Relaxed surfaces of MgAs2O6 (P-31m)

Miller indices refer to the conventional cell with roughly a = 4.8 Å, c = 4.5 Å. A slab's termination, or an adsorbate's site, needn't be the most stable one. Unless it was free, the lattice is the bulk crystal's, which may come from another functional.

A (10-12) slab (12 As, 6 Mg and 36 O atoms), relaxed in r2SCAN:
54
Lattice="4.7715 0 0 0 9.4317 0 0 0 26.0493" pbc="T T F"
O 1.965 0.921 7.065
O 2.789 3.907 7.273
O 3.901 8.675 7.766
As 2.092 2.509 7.852
Mg 2.454 5.676 8.241
O 1.535 7.704 8.239
O 0.606 2.895 8.424
As 2.444 9.336 8.552
O 3.046 1.622 9.073
O 4.183 6.337 9.052
As 0.021 8.098 9.216
O 0.904 0.223 9.517
O 1.527 5.083 9.908
Mg 4.747 2.143 10.101
O 3.272 8.663 10.086
O 3.877 4.129 10.438
As 0.002 5.707 10.691
O 0.67 7.389 10.814
O 1.723 2.824 11.194
As 2.386 4.515 11.421
O 3.256 6.119 11.626
O 3.902 1.485 11.875
Mg 2.391 8.035 11.927
O 0.858 5.116 12.21
O 1.516 0.506 12.376
As 2.382 2.089 12.706
O 3.043 3.788 12.96
O 4.114 8.592 13.09
As 0.003 0.86 13.343
O 0.87 2.443 13.673
O 1.527 7.265 13.84
Mg 4.767 4.346 14.122
O 3.255 1.464 14.174
O 3.901 6.262 14.423
As 4.771 7.866 14.628
O 0.663 0.125 14.855
O 1.716 4.991 15.235
As 2.383 6.673 15.359
O 3.281 8.252 15.611
Mg 2.41 0.806 15.948
O 3.885 3.718 15.963
O 0.859 7.297 16.141
O 1.481 2.727 16.533
As 2.364 4.283 16.834
O 4.111 1.327 16.976
O 2.974 6.044 16.997
As 4.713 3.044 17.497
O 1.78 0.054 17.625
O 0.85 4.677 17.81
Mg 4.704 6.705 17.808
As 0.294 0.44 18.198
O 3.256 3.706 18.283
O 4.368 8.474 18.776
O 0.421 2.028 18.984

A (0001) slab (12 As, 6 Mg and 36 O atoms), relaxed in r2SCAN:
54
Lattice="4.7715 0 0 0 8.2645 0 0 0 27.9544" pbc="T T F"
Mg 0.01 0 7.849
O 1.842 0 8.344
O 3.855 1.569 8.373
O 1.47 2.541 8.39
O 4.173 4.132 8.421
O 1.47 5.723 8.39
O 3.855 6.695 8.373
As 2.369 1.42 9.437
As 0.015 2.796 9.403
As 0.015 5.468 9.403
As 2.369 6.845 9.437
O 3.06 0 10.388
O 0.832 1.453 10.426
O 3.256 2.636 10.44
O 3.256 5.629 10.44
O 0.832 6.812 10.426
O 0.692 4.132 10.467
Mg 4.762 0 11.722
Mg 2.398 4.132 11.7
O 1.736 0 12.963
O 3.904 1.5 12.966
O 1.52 2.63 12.964
O 4.118 4.132 12.966
O 1.52 5.635 12.964
O 3.904 6.764 12.966
As 2.385 1.377 13.979
As 0.001 2.755 13.975
As 0.001 5.51 13.975
As 2.385 6.887 13.979
O 3.039 0 14.988
O 0.866 1.502 14.99
O 3.254 2.632 14.988
O 0.65 4.132 14.991
O 3.254 5.632 14.988
O 0.866 6.762 14.99
Mg 2.395 4.132 16.233
Mg 4.759 0 16.254
O 1.694 0 17.487
O 3.901 1.496 17.515
O 1.553 2.679 17.529
O 1.553 5.585 17.529
O 3.901 6.768 17.515
O 4.097 4.132 17.566
As 0.017 2.712 18.518
As 0.017 5.552 18.518
As 2.37 1.336 18.552
As 2.37 6.929 18.552
O 2.984 0 19.534
O 0.916 1.591 19.565
O 3.303 2.563 19.581
O 0.544 4.132 19.61
O 3.303 5.701 19.581
O 0.916 6.673 19.565
Mg 2.375 4.132 20.105

A (10-11) slab (8 As, 4 Mg and 24 O atoms), relaxed in r2SCAN:
36
Lattice="4.7715 0 0 2.3857 6.1425 0 0 0 25.6909" pbc="T T F"
O 6.208 6.034 7.189
O 3 2.387 7.338
As 2.489 0.895 7.9
O 3.911 5.366 7.875
Mg 4.605 3.323 8.284
O 0.838 1.437 8.43
As 2.398 5.925 8.682
O 1.732 4.259 9.08
O 3.278 0.639 9.459
O 3.901 3.269 10.213
O 3.071 5.767 10.402
As 2.381 4.117 10.78
O 1.518 2.515 11.048
Mg 2.378 0.564 11.348
O 5.642 4.776 11.568
As 4.774 3.183 11.819
O 4.122 1.509 12.17
O 3.255 4.027 12.394
O 1.517 0.501 13.297
O 5.421 3.02 13.52
As 4.769 1.346 13.872
O 6.287 5.895 14.123
Mg 2.393 3.965 14.343
O 3.254 2.013 14.643
As 2.391 0.411 14.911
O 4.086 4.903 15.289
O 0.871 1.26 15.478
O 6.265 3.889 16.232
O 3.039 0.27 16.611
As 4.759 4.746 17.009
O 3.933 3.091 17.26
Mg 4.938 1.205 17.407
As 2.282 3.634 17.791
O 3.246 5.305 17.816
O 1.772 2.142 18.353
O 5.721 4.637 18.502

A (11-22) slab (14 As, 7 Mg and 42 O atoms), relaxed in r2SCAN:
63
Lattice="6.5896 0 0 0 8.2645 0 0 0 24.757" pbc="T T F"
O 5.514 0 6.959
O 5.07 2.449 7.312
O 1.142 2.566 7.343
O 1.142 5.699 7.343
O 5.07 5.816 7.312
O 1.167 0 7.615
As 6.551 1.424 7.592
As 6.551 6.841 7.592
Mg 3.23 0 7.695
Mg 1.386 4.132 8.687
O 3.52 4.132 8.705
O 3.355 1.501 8.96
As 4.683 2.756 9.031
As 4.683 5.508 9.031
O 3.355 6.763 8.96
O 6.04 1.442 9.291
O 5.871 4.132 9.276
O 6.04 6.822 9.291
O 1.799 0 10.454
O 1.649 2.63 10.598
O 1.649 5.635 10.598
As 2.962 1.391 10.747
As 2.962 6.874 10.747
Mg 6.264 0 10.8
O 4.297 2.652 10.825
O 4.297 5.613 10.825
O 4.134 0 11.013
O 0.07 4.132 12.092
O 6.5 1.508 12.239
O 6.5 6.756 12.239
As 1.247 2.768 12.378
Mg 4.542 4.132 12.378
As 1.247 5.497 12.378
O 2.583 1.508 12.518
O 2.583 6.756 12.518
O 2.423 4.132 12.665
O 4.949 0 13.744
O 4.786 2.652 13.931
O 4.786 5.613 13.931
Mg 2.82 0 13.957
As 6.122 1.391 14.01
As 6.122 6.874 14.01
O 0.844 2.63 14.159
O 0.844 5.635 14.159
O 0.695 0 14.303
O 3.043 1.442 15.466
O 3.212 4.132 15.481
O 3.043 6.822 15.466
As 4.4 2.756 15.726
As 4.4 5.508 15.726
O 5.728 1.501 15.797
O 5.728 6.763 15.797
Mg 1.108 4.132 16.07
O 5.563 4.132 16.052
O 1.327 0 17.141
Mg 5.853 0 17.062
As 2.532 1.424 17.165
As 2.532 6.841 17.165
O 4.013 2.449 17.445
O 1.352 2.566 17.414
O 1.352 5.699 17.414
O 4.013 5.816 17.445
O 3.569 0 17.798
